Relaxed structures from a DFT study of Hf on Y's site in YAl3N4 (Cm)

They can include metastable forms and reference structures, such as a clean host or a free molecule. Learned potentials proposed many of the starting structures, and made any amorphous part.

A periodic cell (Al27HfN36Y8, charge +1), relaxed in r2SCAN:
72
Lattice="0 -9.8123 0 9.1326 0 5.0285 -8.6343 -4.9061 5.0669" pbc="T T T"
N 0.136 -8.297 1.25
N 0.153 -4.906 1.334
N 0.135 -1.516 1.251
Al 1.863 -8.197 2.065
Al 1.858 -4.904 2.083
Al 1.863 -1.612 2.066
Al -1.348 -8.196 2.432
Al -1.341 -4.905 2.433
Al -1.349 -1.613 2.432
N -1.212 -9.81 3.425
N 4.74 -8.186 3.445
N -1.199 -6.557 3.401
N 4.713 -4.906 3.417
N -1.199 -3.252 3.399
N 4.74 -1.625 3.445
N 1.286 -8.178 3.913
N 1.29 -4.905 3.947
N 1.286 -1.631 3.914
N -4.638 -9.81 3.966
N -4.643 -6.528 3.978
N -4.643 -3.281 3.979
Al 0.409 -6.542 4.444
Al 0.409 -3.268 4.443
Al -5.522 -11.447 4.481
Al 0.4 -9.811 4.451
Al -5.522 -8.175 4.481
Al 6.339 -8.158 4.481
Al -5.519 -4.905 4.518
Al 6.324 -4.906 4.451
Al 6.338 -1.653 4.481
Y -2.705 -9.813 5.049
Y 3.21 -8.165 5.039
Y -2.69 -6.532 5.045
Y 3.217 -4.908 5.036
Y -2.69 -3.281 5.045
Y 3.21 -1.648 5.039
Y -8.623 -11.445 5.06
Y -8.623 -8.177 5.059
N -2.566 -11.459 6.388
N 3.348 -9.812 6.371
N -2.566 -8.167 6.389
N 3.336 -6.527 6.409
N -2.535 -4.907 6.427
N 3.336 -3.287 6.408
N -5.833 -11.461 6.523
N 0.104 -9.812 6.494
N -5.834 -8.161 6.522
N 6.021 -8.173 6.496
N 0.113 -6.542 6.508
N -5.796 -4.905 6.531
N 6.019 -4.904 6.494
N 0.113 -3.269 6.508
N 6.02 -1.636 6.495
Al -0.86 -11.444 7.131
Al 5.048 -9.811 7.125
Al -0.86 -8.179 7.132
Al 5.052 -6.532 7.133
Al -0.823 -4.905 7.13
Al 5.051 -3.277 7.134
Al -4.039 -11.456 7.508
Al 1.87 -9.811 7.485
Al -4.04 -8.168 7.509
Al 1.856 -6.554 7.505
Al -4.03 -4.905 7.519
Al 1.856 -3.256 7.505
N 1.992 -11.44 8.483
N 1.992 -8.183 8.483
N 1.909 -4.905 8.593
N -1.412 -11.442 9.007
N -1.413 -8.18 9.008
N -1.297 -4.904 9.087
Hf 0.499 -4.909 10.084

A periodic cell (Al27HfN36Y8, charge -1), relaxed in r2SCAN:
72
Lattice="0 -9.8123 0 9.1326 0 5.0285 -8.6343 -4.9061 5.0669" pbc="T T T"
N 0.145 -8.372 1.345
N 0.134 -4.902 1.288
N 0.143 -1.442 1.343
Al 1.827 -8.235 2.088
Al 1.815 -4.907 2.068
Al 1.826 -1.574 2.09
Al -1.318 -8.226 2.443
Al -1.328 -4.906 2.407
Al -1.321 -1.584 2.444
N 4.745 -8.186 3.448
N -1.198 -6.557 3.39
N -1.201 -3.254 3.392
N -1.235 -9.812 3.5
N 4.673 -4.906 3.453
N 4.734 -1.633 3.454
N 1.281 -4.906 3.944
N 1.302 -11.437 3.973
N -4.621 -9.809 3.98
N 1.306 -8.184 3.974
N -4.63 -6.538 3.998
N -4.634 -3.274 4.003
Al 0.403 -6.55 4.442
Al 0.402 -3.262 4.44
Al -5.525 -11.438 4.5
Al 0.399 -9.811 4.491
Al -5.526 -8.184 4.498
Al 6.365 -8.147 4.463
Al -5.515 -4.909 4.545
Al 6.313 -4.902 4.474
Al 6.354 -1.668 4.47
Y -2.672 -6.553 5.038
Y -2.673 -3.265 5.039
Y -8.619 -11.565 5.063
Y -2.718 -9.812 5.093
Y 3.239 -8.166 5.054
Y -8.616 -8.056 5.073
Y 3.182 -4.905 5.085
Y 3.229 -1.652 5.065
N -2.586 -11.464 6.419
N 3.356 -9.811 6.383
N -2.588 -8.163 6.423
N 3.319 -6.543 6.438
N -2.569 -4.91 6.387
N -5.843 -11.465 6.537
N 0.091 -9.811 6.52
N -5.846 -8.158 6.534
N 6.021 -8.178 6.505
N 0.075 -6.547 6.474
N 5.992 -4.904 6.516
N 0.074 -3.265 6.469
N 3.308 -3.276 6.452
N 6.015 -1.634 6.508
N -5.763 -4.906 6.563
Al 5.059 -9.811 7.136
Al -0.857 -4.905 7.086
Al -0.876 -11.445 7.164
Al -0.877 -8.182 7.165
Al 5.044 -6.539 7.15
Al 5.037 -3.274 7.156
Al -4.067 -11.456 7.53
Al 1.874 -9.81 7.508
Al -4.073 -8.17 7.53
Al -4.029 -4.91 7.525
Al 1.801 -13.043 7.578
Al 1.817 -6.589 7.557
N 2.024 -11.391 8.492
N 2.019 -8.227 8.491
N 1.979 -4.924 8.544
N -1.445 -11.404 9.022
N -1.44 -8.21 9.025
N -1.388 -4.916 8.994
Hf 0.45 -4.898 9.848

A periodic cell (Al27HfN36Y8, atomic moments summing to 0.6 μB), relaxed in r2SCAN:
72
Lattice="0 -9.8123 0 9.1326 0 5.0285 -8.6343 -4.9061 5.0669" pbc="T T T"
N 0.128 -1.475 1.24
N 0.151 -8.295 1.309
N 0.148 -4.914 1.319
Al 1.857 -8.197 2.07
Al 1.841 -4.913 2.075
Al 1.835 -1.59 2.056
Al -1.326 -8.197 2.436
Al -1.332 -4.907 2.418
Al -1.335 -1.598 2.414
N -1.213 -9.81 3.442
N 4.757 -8.188 3.429
N -1.197 -6.551 3.409
N 4.692 -4.896 3.431
N -1.199 -3.248 3.378
N 4.717 -1.635 3.458
N 1.299 -8.175 3.938
N 1.29 -4.905 3.945
N 1.286 -1.625 3.917
N -4.619 -9.802 3.962
N -4.618 -6.543 3.977
N -4.634 -3.284 4.001
Al 0.413 -6.543 4.447
Al 0.402 -3.264 4.43
Al -5.511 -11.437 4.486
Al 0.403 -9.807 4.459
Al -5.517 -8.178 4.479
Al 6.363 -8.158 4.457
Al -5.505 -4.923 4.527
Al 6.317 -4.894 4.456
Al 6.327 -1.665 4.483
Y 3.239 -8.17 5.018
Y -2.678 -6.543 5.048
Y -2.669 -3.28 5.041
Y -2.7 -9.806 5.056
Y -8.608 -8.155 5.075
Y 3.202 -4.898 5.065
Y 3.197 -1.664 5.068
N -2.573 -11.455 6.385
N 3.36 -9.803 6.361
N -2.573 -8.168 6.41
N 3.353 -6.547 6.397
N -2.544 -4.914 6.416
N -5.82 -11.456 6.529
N 0.103 -9.809 6.497
N -5.847 -8.159 6.513
N 6.037 -8.175 6.489
N 0.113 -6.545 6.505
N -5.78 -4.904 6.542
N 6.007 -4.901 6.499
N 0.083 -3.27 6.465
N 3.294 -3.292 6.461
N 6.006 -1.642 6.499
Al -0.867 -11.447 7.132
Al 5.059 -9.808 7.119
Al -0.862 -8.181 7.146
Al 5.064 -6.539 7.129
Al -0.832 -4.903 7.124
Al 5.03 -3.28 7.152
Al -4.038 -11.449 7.513
Al 1.883 -9.798 7.484
Al -4.064 -8.166 7.512
Al 1.872 -6.582 7.497
Al -4.031 -4.915 7.519
Al 1.787 -13.074 7.595
N 2.037 -11.387 8.474
N 2.002 -8.191 8.481
N 1.964 -4.994 8.577
N -1.448 -11.409 8.994
N -1.411 -8.181 9.019
N -1.346 -4.947 9.058
Hf 0.488 -14.64 9.983
Y 0.508 -11.496 10.033

A periodic cell (Al54HfN72Y17, charge +1), relaxed in r2SCAN:
144
Lattice="-6.4205 -3.2708 -10.0826 -5.9223 -11.4476 0.0128 -11.8446 6.5415 0.0256" pbc="T T T"
Y -12.328 -11.454 -10.066
Y -18.256 -9.807 -10.052
Y -12.332 -8.173 -10.064
Y -18.248 -3.276 -10.055
N -12.198 -13.203 -8.804
N -18.121 1.755 -8.797
N -12.186 -9.82 -8.721
N -18.109 -8.17 -8.706
N -12.191 -6.542 -8.718
N -18.119 -4.906 -8.703
N -12.193 -3.272 -8.724
N -18.109 -1.629 -8.709
N -12.195 -0.002 -8.723
N -15.443 -9.81 -8.599
N -21.35 -8.176 -8.575
N -9.522 -8.18 -8.613
N -15.443 -6.538 -8.601
N -21.384 -4.917 -8.586
N -9.518 -4.906 -8.616
N -15.445 -3.27 -8.603
N -9.519 -1.635 -8.618
N -15.461 0.012 -8.605
Al -10.482 -9.811 -7.978
Al -16.402 -8.172 -7.969
Al -22.313 -6.56 -7.968
Al -10.488 -6.547 -7.98
Al -16.408 -4.905 -7.971
Al -10.493 -3.271 -7.981
Al -16.402 -1.637 -7.969
Al -10.49 0.007 -7.984
Al -16.392 1.655 -7.986
Al -13.676 -9.813 -7.619
Al -19.578 -8.176 -7.585
Al -13.677 -6.544 -7.612
Al -19.599 -4.906 -7.594
Al -7.761 -4.885 -7.645
Al -13.677 -3.273 -7.615
Al -7.764 -1.656 -7.643
Al -19.599 -1.633 -7.609
Al -13.677 -0.001 -7.612
N -13.534 -11.471 -6.662
N -7.613 -6.518 -6.679
N -7.63 -3.27 -6.651
N -13.551 -8.184 -6.621
N -19.478 -6.539 -6.599
N -13.55 -4.909 -6.627
N -19.479 -3.263 -6.61
N -13.558 -1.637 -6.628
N -13.548 1.633 -6.624
N -5.13 -1.638 -6.161
N -11.043 -9.813 -6.11
N -16.97 -8.174 -6.097
N -11.042 -6.541 -6.109
N -16.975 -4.904 -6.1
N -11.052 -3.271 -6.116
N -16.965 -1.633 -6.1
N -11.047 -0.001 -6.114
N -16.978 1.643 -6.14
Al -11.931 -11.449 -5.618
Al -11.932 -8.177 -5.596
Al -17.857 -6.539 -5.584
Al -11.939 -4.908 -5.598
Al -17.856 -3.267 -5.592
Al -6.017 -3.268 -5.624
Al -11.941 -1.635 -5.602
Al -17.854 0.004 -5.606
Al -11.934 1.634 -5.594
Y -9.135 -13.071 -5.017
Y -9.121 -9.823 -5.008
Y -15.044 -8.158 -5.002
Y -9.102 -6.543 -5.04
Y -15.044 -4.906 -5.014
Y -9.126 -3.269 -5.028
Y -15.039 -1.652 -5
Y -9.111 0.005 -5.045
Y -15.053 1.634 -5.021
N -8.971 -8.173 -3.681
N -8.981 -4.909 -3.687
N -8.98 -1.625 -3.689
N -14.903 0 -3.671
N -8.976 1.636 -3.688
N -14.892 3.271 -3.674
N -8.942 -11.452 -3.639
N -14.92 -6.523 -3.634
N -6.308 -6.534 -3.584
N -12.239 -4.907 -3.554
N -14.924 -3.292 -3.633
N -6.3 -3.264 -3.578
N -12.243 -1.642 -3.558
N -6.295 0 -3.577
N -12.229 1.632 -3.555
N -12.232 -8.174 -3.549
N -18.14 -6.54 -3.528
N -18.144 -3.272 -3.533
Al -7.267 -8.169 -2.941
Al -13.2 -6.535 -2.918
Al -19.077 -4.908 -2.912
Al -7.275 -4.901 -2.947
Al -13.203 -3.279 -2.919
Al -7.275 -1.632 -2.948
Al -13.196 -0.002 -2.93
Al -7.271 1.638 -2.944
Al -13.189 3.264 -2.929
Al -10.454 -8.175 -2.569
Al -10.464 -4.91 -2.575
Al -4.527 -3.266 -2.584
Al -10.465 -1.636 -2.578
Al -16.386 0.009 -2.566
Al -4.531 0.001 -2.58
Al -10.46 1.624 -2.577
Al -16.399 -6.558 -2.538
Al -16.404 -3.256 -2.539
N -10.303 -9.82 -1.576
N -10.339 -6.543 -1.584
N -4.415 -4.901 -1.6
N -10.339 -3.272 -1.594
N -16.27 -1.622 -1.567
N -4.385 -1.626 -1.587
N -10.337 -0.005 -1.589
N -10.343 3.257 -1.58
N -16.345 -4.906 -1.456
N -7.825 -8.166 -1.07
N -7.835 -4.903 -1.077
N -7.833 -1.635 -1.08
N -13.759 -0.004 -1.058
N -7.834 1.638 -1.075
N -13.75 3.263 -1.057
N -13.775 -6.529 -1.047
N -13.777 -3.28 -1.047
N -1.792 0 -1.002
Al -8.728 -6.532 -0.558
Al -8.727 -3.268 -0.564
Al -8.722 -0.001 -0.564
Al -8.725 3.268 -0.559
Al -8.708 -9.79 -0.534
Al -14.644 -4.904 -0.5
Al -2.788 -1.655 -0.545
Al -14.65 -1.632 -0.543
Al -14.648 1.629 -0.544
Hf -17.76 -4.902 0.03
Y -11.832 -3.266 0.023
Y -5.908 -1.638 0.012
Y -5.904 1.635 0.008
Y -11.828 3.272 0.025

A periodic cell (Al54HfN72Y17, atomic moments summing to 0.6 μB), relaxed in r2SCAN:
144
Lattice="-6.4205 -3.2708 -10.0826 -5.9223 -11.4476 0.0128 -11.8446 6.5415 0.0256" pbc="T T T"
Y -12.328 -8.213 -10.063
Y -18.242 -3.244 -10.052
Y -18.253 -9.813 -10.043
N -18.133 1.815 -8.802
N -12.195 -13.2 -8.742
N -12.191 -9.859 -8.727
N -18.107 -8.166 -8.708
N -12.198 -6.557 -8.724
N -18.116 -4.892 -8.713
N -12.206 -3.277 -8.722
N -18.112 -1.587 -8.722
N -12.203 -0.014 -8.716
N -15.453 -9.812 -8.6
N -21.335 -8.17 -8.568
N -9.532 -8.179 -8.62
N -15.445 -6.538 -8.601
N -21.371 -4.917 -8.583
N -9.53 -4.905 -8.618
N -15.454 -3.261 -8.606
N -9.522 -1.638 -8.621
N -15.47 0.026 -8.608
Al -10.495 -9.828 -7.987
Al -16.403 -8.173 -7.97
Al -22.327 -6.558 -7.964
Al -10.494 -6.547 -7.985
Al -16.409 -4.902 -7.971
Al -10.499 -3.272 -7.985
Al -16.409 -1.617 -7.97
Al -10.492 -0.002 -7.985
Al -16.423 1.689 -7.999
Al -7.751 -4.859 -7.656
Al -13.669 -9.829 -7.628
Al -19.58 -8.17 -7.591
Al -13.68 -6.546 -7.613
Al -19.6 -4.899 -7.606
Al -13.69 -3.271 -7.611
Al -7.752 -1.656 -7.634
Al -19.604 -1.618 -7.624
Al -13.69 0 -7.61
N -7.617 -6.506 -6.691
N -13.542 -11.468 -6.644
N -13.548 -8.19 -6.633
N -19.467 -6.532 -6.608
N -13.57 -4.909 -6.619
N -19.476 -3.251 -6.635
N -7.645 -3.265 -6.625
N -13.583 -1.636 -6.615
N -13.542 1.637 -6.629
N -11.039 -9.817 -6.108
N -16.968 -8.176 -6.1
N -11.051 -6.541 -6.112
N -16.971 -4.9 -6.105
N -11.069 -3.271 -6.118
N -16.97 -1.622 -6.107
N -5.124 -1.634 -6.135
N -11.055 -0.008 -6.114
N -16.989 1.654 -6.141
Al -11.933 -11.449 -5.608
Al -11.933 -8.183 -5.601
Al -17.854 -6.537 -5.588
Al -11.953 -4.909 -5.6
Al -17.863 -3.26 -5.602
Al -6.025 -3.26 -5.615
Al -11.959 -1.637 -5.599
Al -17.86 0.015 -5.614
Al -11.935 1.633 -5.598
Y -9.106 -6.53 -5.053
Y -9.104 -9.819 -5.022
Y -15.038 -8.176 -5.015
Y -20.965 -6.533 -4.998
Y -15.062 -4.903 -4.984
Y -9.147 -3.27 -5.024
Y -15.066 -1.66 -4.969
Y -9.119 -0.005 -5.042
Y -15.059 1.642 -5.042
N -8.961 -11.452 -3.653
N -8.986 -8.162 -3.701
N -8.992 -4.909 -3.682
N -8.988 -1.632 -3.681
N -14.901 0.021 -3.685
N -8.977 1.626 -3.689
N -14.897 3.269 -3.677
N -12.234 -8.18 -3.553
N -14.912 -6.548 -3.647
N -6.315 -6.523 -3.593
N -12.257 -4.905 -3.556
N -18.18 -3.267 -3.578
N -14.975 -3.296 -3.589
N -6.309 -3.263 -3.573
N -12.26 -1.648 -3.555
N -6.306 -0.002 -3.571
N -12.227 1.63 -3.562
N -18.145 -6.547 -3.541
Al -7.28 -8.165 -2.954
Al -13.199 -6.546 -2.919
Al -19.092 -4.903 -2.929
Al -7.282 -4.898 -2.945
Al -13.24 -3.282 -2.905
Al -7.28 -1.634 -2.944
Al -13.201 0.004 -2.932
Al -7.274 1.634 -2.945
Al -13.193 3.26 -2.932
Al -10.454 -8.172 -2.575
Al -10.48 -4.907 -2.576
Al -4.535 -3.259 -2.588
Al -10.476 -1.642 -2.575
Al -16.383 0.039 -2.572
Al -4.54 0 -2.585
Al -10.462 1.614 -2.58
Al -16.392 -6.593 -2.547
Al -16.476 -3.257 -2.455
N -10.304 -9.818 -1.588
N -10.354 -6.536 -1.588
N -4.414 -4.88 -1.601
N -10.346 -3.273 -1.588
N -16.238 -1.553 -1.58
N -4.395 -1.625 -1.592
N -10.338 -0.013 -1.591
N -10.337 3.228 -1.584
N -16.306 -5.004 -1.473
N -7.859 -8.138 -1.091
N -7.838 -4.896 -1.075
N -7.835 -1.635 -1.075
N -13.745 0.008 -1.061
N -7.828 1.63 -1.073
N -13.747 3.262 -1.059
N -13.759 -6.548 -1.049
N -13.788 -3.284 -1.034
N -1.836 -0.03 -1.037
Al -8.695 -9.789 -0.558
Al -8.735 -6.525 -0.564
Al -8.728 -3.269 -0.562
Al -2.793 -1.66 -0.553
Al -8.723 -0.003 -0.563
Al -8.723 3.26 -0.559
Al -14.645 -4.926 -0.499
Al -14.65 -1.617 -0.542
Al -14.645 1.636 -0.548
Hf -5.93 -11.36 -0.09
Y -5.912 -8.243 -0.042
Y -11.842 -3.262 0.025
Y -5.909 -1.647 0.013
Y -5.894 1.628 0.006
Y -11.821 3.336 0.026

A periodic cell (Al27HfN36Y8, charge +1), relaxed in HSE06:
72
Lattice="0 -9.8123 0 9.1326 0 5.0285 -8.6343 -4.9061 5.0669" pbc="T T T"
N 0.134 -8.287 1.254
N 0.15 -4.906 1.33
N 0.133 -1.526 1.256
Al 1.866 -8.194 2.067
Al 1.857 -4.904 2.082
Al 1.867 -1.615 2.068
Al -1.351 -8.197 2.436
Al -1.339 -4.907 2.432
Al -1.351 -1.617 2.437
N -1.216 -9.813 3.429
N 4.735 -8.186 3.449
N -1.203 -6.558 3.406
N 4.711 -4.907 3.423
N -1.203 -3.256 3.406
N 4.735 -1.628 3.448
N 1.29 -8.177 3.916
N 1.293 -4.903 3.947
N 1.291 -1.63 3.916
N -4.634 -9.809 3.966
N -4.638 -6.527 3.981
N -4.637 -3.28 3.981
Al 0.4 -9.81 4.45
Al 0.408 -6.541 4.441
Al 0.408 -3.267 4.442
Al -5.521 -11.446 4.479
Al -5.522 -8.175 4.48
Al 6.335 -8.153 4.481
Al -5.517 -4.904 4.519
Al 6.325 -4.904 4.45
Al 6.335 -1.654 4.481
Y 3.211 -8.165 5.038
Y -2.689 -6.533 5.046
Y 3.217 -4.907 5.039
Y -2.689 -3.28 5.046
Y 3.212 -1.646 5.038
Y -8.621 -11.444 5.06
Y -2.705 -9.813 5.05
Y -8.621 -8.177 5.06
N -2.567 -11.457 6.384
N 3.345 -9.812 6.366
N -2.567 -8.168 6.384
N 3.336 -6.529 6.402
N -2.537 -4.906 6.418
N 3.336 -3.283 6.401
N -5.833 -11.459 6.522
N 0.103 -9.811 6.494
N -5.834 -8.162 6.522
N 6.018 -8.172 6.496
N 0.113 -6.541 6.508
N -5.796 -4.904 6.534
N 6.017 -4.904 6.495
N 0.113 -3.268 6.508
N 6.018 -1.637 6.495
Al -0.861 -11.443 7.131
Al 5.047 -9.811 7.123
Al -0.86 -8.178 7.131
Al 5.051 -6.531 7.134
Al -0.824 -4.905 7.126
Al 5.051 -3.279 7.134
Al -4.036 -11.456 7.509
Al 1.872 -9.813 7.486
Al -4.036 -8.171 7.509
Al 1.859 -6.559 7.502
Al -4.025 -4.907 7.52
Al 1.859 -3.255 7.502
N 1.99 -11.442 8.486
N 1.99 -8.185 8.486
N 1.917 -4.907 8.586
N -1.409 -11.44 9.009
N -1.409 -8.178 9.009
N -1.308 -4.902 9.081
Hf 0.496 -4.908 10.08

A periodic cell (Al27HfN36Y8, net moment 1 μB), relaxed in HSE06:
72
Lattice="0 -9.8123 0 9.1326 0 5.0285 -8.6343 -4.9061 5.0669" pbc="T T T"
N 0.127 -1.481 1.242
N 0.146 -8.287 1.31
N 0.145 -4.918 1.312
Al 1.857 -8.194 2.071
Al 1.84 -4.914 2.073
Al 1.839 -1.591 2.058
Al -1.328 -8.197 2.44
Al -1.331 -4.91 2.418
Al -1.336 -1.6 2.418
N -1.217 -9.812 3.446
N 4.753 -8.187 3.434
N -1.202 -6.552 3.415
N 4.687 -4.897 3.435
N -1.204 -3.251 3.382
N 4.713 -1.637 3.46
N 1.301 -8.175 3.94
N 1.294 -4.905 3.945
N 1.291 -1.624 3.92
N -4.615 -9.802 3.964
N -4.615 -6.543 3.978
N -4.63 -3.283 4
Al 0.411 -6.541 4.446
Al 0.401 -3.264 4.427
Al -5.512 -11.437 4.484
Al 0.401 -9.807 4.458
Al -5.518 -8.177 4.476
Al 6.36 -8.154 4.459
Al -5.505 -4.923 4.524
Al 6.314 -4.893 4.454
Al 6.326 -1.665 4.483
Y 3.236 -8.171 5.019
Y -2.669 -3.28 5.041
Y -2.7 -9.806 5.058
Y -8.608 -8.154 5.076
Y -2.679 -6.543 5.05
Y 3.202 -4.9 5.065
Y 3.198 -1.662 5.066
N -2.576 -11.455 6.38
N 3.358 -9.804 6.356
N -2.575 -8.169 6.405
N 3.35 -6.549 6.391
N -2.548 -4.912 6.408
N 3.297 -3.29 6.448
N -5.821 -11.455 6.529
N 0.1 -9.809 6.498
N -5.849 -8.159 6.511
N 6.034 -8.175 6.491
N 0.11 -6.545 6.505
N -5.782 -4.903 6.543
N 6.005 -4.902 6.499
N 0.081 -3.268 6.461
N 6.005 -1.641 6.498
Al -0.869 -11.448 7.13
Al 5.058 -9.808 7.118
Al -0.863 -8.179 7.146
Al 5.062 -6.539 7.129
Al -0.834 -4.901 7.12
Al 5.03 -3.281 7.149
Al -4.037 -11.45 7.513
Al 1.886 -9.801 7.485
Al -4.062 -8.168 7.512
Al 1.873 -6.583 7.499
Al -4.028 -4.915 7.521
Al 1.795 -13.073 7.585
N 2.033 -11.389 8.477
N 1.998 -8.193 8.483
N 1.966 -4.993 8.573
N -1.443 -11.408 8.996
N -1.407 -8.18 9.021
N -1.35 -4.943 9.055
Hf 0.486 -14.641 9.987
Y 0.507 -11.501 10.034

A periodic cell (Al27HfN36Y8, charge -1), relaxed in HSE06:
72
Lattice="0 -9.8123 0 9.1326 0 5.0285 -8.6343 -4.9061 5.0669" pbc="T T T"
Y 0.017 -3.146 0.009
N 0.132 -4.903 1.282
N 0.146 -8.363 1.351
N 0.144 -1.449 1.351
Al 1.828 -8.234 2.091
Al 1.815 -4.906 2.065
Al 1.827 -1.573 2.094
Al -1.318 -11.397 2.449
Al -1.315 -8.228 2.448
Al -1.324 -4.907 2.409
N -1.201 -6.557 3.397
N -1.204 -3.257 3.398
N -1.236 -9.812 3.507
N 4.743 -8.185 3.45
N 4.667 -4.907 3.455
N 4.731 -1.634 3.456
N 1.284 -4.905 3.944
N 1.307 -11.436 3.98
N -4.62 -9.808 3.981
N 1.311 -8.184 3.98
N -4.628 -6.538 3.998
N -4.631 -3.273 4.003
Al 0.403 -6.549 4.442
Al 0.401 -3.261 4.44
Al -5.528 -11.438 4.498
Al 0.399 -9.81 4.496
Al -5.529 -8.182 4.495
Al 6.365 -8.143 4.46
Al -5.516 -4.909 4.544
Al 6.31 -4.901 4.472
Al 6.353 -1.67 4.467
Y -2.674 -6.554 5.039
Y -2.674 -3.264 5.04
Y -8.621 -11.569 5.065
Y -2.72 -9.812 5.096
Y 3.241 -8.169 5.054
Y 3.181 -4.905 5.083
Y 3.232 -1.65 5.067
N -2.586 -11.463 6.414
N 3.355 -9.811 6.38
N -2.588 -8.164 6.418
N 3.321 -6.544 6.427
N -2.569 -4.91 6.377
N 3.31 -3.275 6.441
N -5.843 -11.463 6.535
N 0.088 -9.811 6.524
N -5.847 -8.158 6.532
N 6.02 -8.178 6.505
N 0.076 -6.547 6.473
N 5.992 -4.904 6.516
N 0.074 -3.266 6.467
N 6.015 -1.634 6.508
N -5.761 -4.905 6.566
Al 5.059 -9.81 7.136
Al 5.044 -6.538 7.148
Al -0.856 -4.905 7.083
Al -0.876 -11.446 7.164
Al -0.877 -8.18 7.165
Al 5.038 -3.274 7.154
Al -4.065 -11.456 7.528
Al 1.876 -9.812 7.511
Al -4.071 -8.171 7.528
Al -4.023 -4.911 7.524
Al 1.808 -13.045 7.572
Al 1.824 -6.59 7.55
N 2.017 -11.396 8.495
N 2.011 -8.225 8.495
N 1.976 -4.928 8.542
N -1.441 -11.4 9.023
N -1.436 -8.211 9.027
N -1.394 -4.916 8.988
Hf 0.443 -4.898 9.849

A periodic cell (Al27HfN36Y8, charge +1), relaxed in DD-RSH-CAM:
72
Lattice="0 -9.8123 0 9.1326 0 5.0285 -8.6343 -4.9061 5.0669" pbc="T T T"
N 0.133 -8.283 1.253
N 0.148 -4.906 1.328
N 0.133 -1.53 1.256
Al 1.864 -8.194 2.067
Al 1.852 -4.904 2.081
Al 1.864 -1.615 2.068
Al -1.347 -8.196 2.437
Al -1.336 -4.907 2.434
Al -1.348 -1.618 2.438
N -1.214 -9.812 3.428
N 4.738 -8.185 3.45
N -1.202 -6.558 3.408
N 4.713 -4.907 3.426
N -1.201 -3.256 3.408
N 4.738 -1.628 3.449
N 1.29 -8.177 3.916
N 1.293 -4.903 3.947
N 1.291 -1.63 3.916
N -4.634 -9.809 3.966
N -4.638 -6.527 3.981
N -4.637 -3.28 3.981
Al 0.399 -9.81 4.446
Al 0.407 -6.541 4.438
Al 6.325 -4.904 4.448
Al 0.407 -3.267 4.438
Al -5.522 -11.446 4.476
Al -5.522 -8.175 4.477
Al 6.334 -8.153 4.479
Al -5.517 -4.904 4.516
Al 6.335 -1.655 4.479
Y -2.705 -9.813 5.049
Y 3.211 -8.166 5.037
Y -2.689 -6.534 5.046
Y 3.216 -4.907 5.038
Y -2.689 -3.279 5.046
Y 3.212 -1.646 5.037
Y -8.621 -11.443 5.058
Y -8.621 -8.179 5.058
N -2.568 -11.457 6.382
N 3.345 -9.812 6.364
N -2.568 -8.169 6.382
N 3.334 -6.53 6.399
N -2.538 -4.906 6.416
N 3.335 -3.283 6.399
N -5.834 -11.459 6.525
N 0.102 -9.811 6.497
N -5.834 -8.163 6.525
N 6.017 -8.172 6.5
N 0.112 -6.541 6.512
N -5.797 -4.904 6.537
N 6.015 -4.904 6.499
N 0.111 -3.268 6.512
N 6.017 -1.637 6.499
Al -0.865 -11.443 7.131
Al 5.043 -9.811 7.122
Al -0.864 -8.178 7.131
Al 5.046 -6.53 7.133
Al -0.828 -4.904 7.125
Al 5.046 -3.279 7.134
Al -4.031 -11.455 7.511
Al 1.876 -9.813 7.486
Al -4.031 -8.171 7.511
Al 1.863 -6.56 7.502
Al -4.02 -4.907 7.521
Al 1.863 -3.254 7.502
N 1.993 -11.442 8.486
N 1.993 -8.185 8.486
N 1.92 -4.907 8.587
N -1.409 -11.44 9.009
N -1.409 -8.179 9.009
N -1.308 -4.902 9.08
Hf 0.497 -4.908 10.082

A periodic cell (Al27HfN36Y8, charge -1), relaxed in DD-RSH-CAM:
72
Lattice="0 -9.8123 0 9.1326 0 5.0285 -8.6343 -4.9061 5.0669" pbc="T T T"
N 0.144 -8.356 1.349
N 0.131 -4.902 1.286
N 0.142 -1.457 1.348
Al 1.825 -8.232 2.091
Al 1.813 -4.906 2.067
Al 1.824 -1.575 2.094
Al -1.312 -8.225 2.45
Al -1.321 -4.907 2.414
Al -1.314 -1.587 2.452
N -1.201 -6.556 3.401
N -1.204 -3.258 3.402
N -1.232 -9.812 3.504
N 4.744 -8.184 3.451
N 4.671 -4.906 3.456
N 4.733 -1.634 3.457
N 1.285 -4.906 3.945
N 1.307 -11.436 3.979
N -4.62 -9.809 3.98
N 1.311 -8.184 3.979
N -4.629 -6.538 3.997
N -4.632 -3.274 4.002
Al 0.401 -6.549 4.44
Al 0.4 -3.261 4.438
Al -5.528 -11.438 4.495
Al 0.398 -9.81 4.492
Al -5.529 -8.183 4.492
Al 6.364 -8.143 4.457
Al -5.517 -4.909 4.541
Al 6.311 -4.902 4.468
Al 6.353 -1.671 4.464
Y -2.676 -6.553 5.04
Y -2.676 -3.265 5.042
Y -8.621 -11.563 5.063
Y -2.719 -9.812 5.092
Y 3.24 -8.169 5.054
Y -8.619 -8.057 5.074
Y 3.182 -4.905 5.081
Y 3.231 -1.65 5.065
N -2.586 -11.461 6.411
N 3.354 -9.812 6.377
N -2.588 -8.165 6.415
N 3.32 -6.544 6.425
N -2.569 -4.91 6.379
N 3.31 -3.276 6.438
N -5.843 -11.462 6.538
N 0.087 -9.811 6.525
N -5.847 -8.159 6.535
N 6.019 -8.178 6.509
N 0.074 -6.546 6.475
N 5.991 -4.904 6.519
N 0.073 -3.265 6.47
N 6.013 -1.634 6.512
N -5.765 -4.905 6.57
Al 5.055 -9.81 7.134
Al 5.04 -6.538 7.149
Al -0.858 -4.905 7.084
Al -0.88 -11.445 7.162
Al -0.881 -8.181 7.164
Al 5.034 -3.275 7.154
Al -4.059 -11.455 7.528
Al 1.881 -9.811 7.511
Al -4.065 -8.172 7.528
Al -4.021 -4.91 7.524
Al 1.814 -13.044 7.571
Al 1.829 -6.591 7.551
N 2.018 -11.396 8.496
N 2.013 -8.225 8.495
N 1.975 -4.927 8.546
N -1.441 -11.401 9.022
N -1.436 -8.211 9.026
N -1.389 -4.916 8.99
Hf 0.445 -4.899 9.856
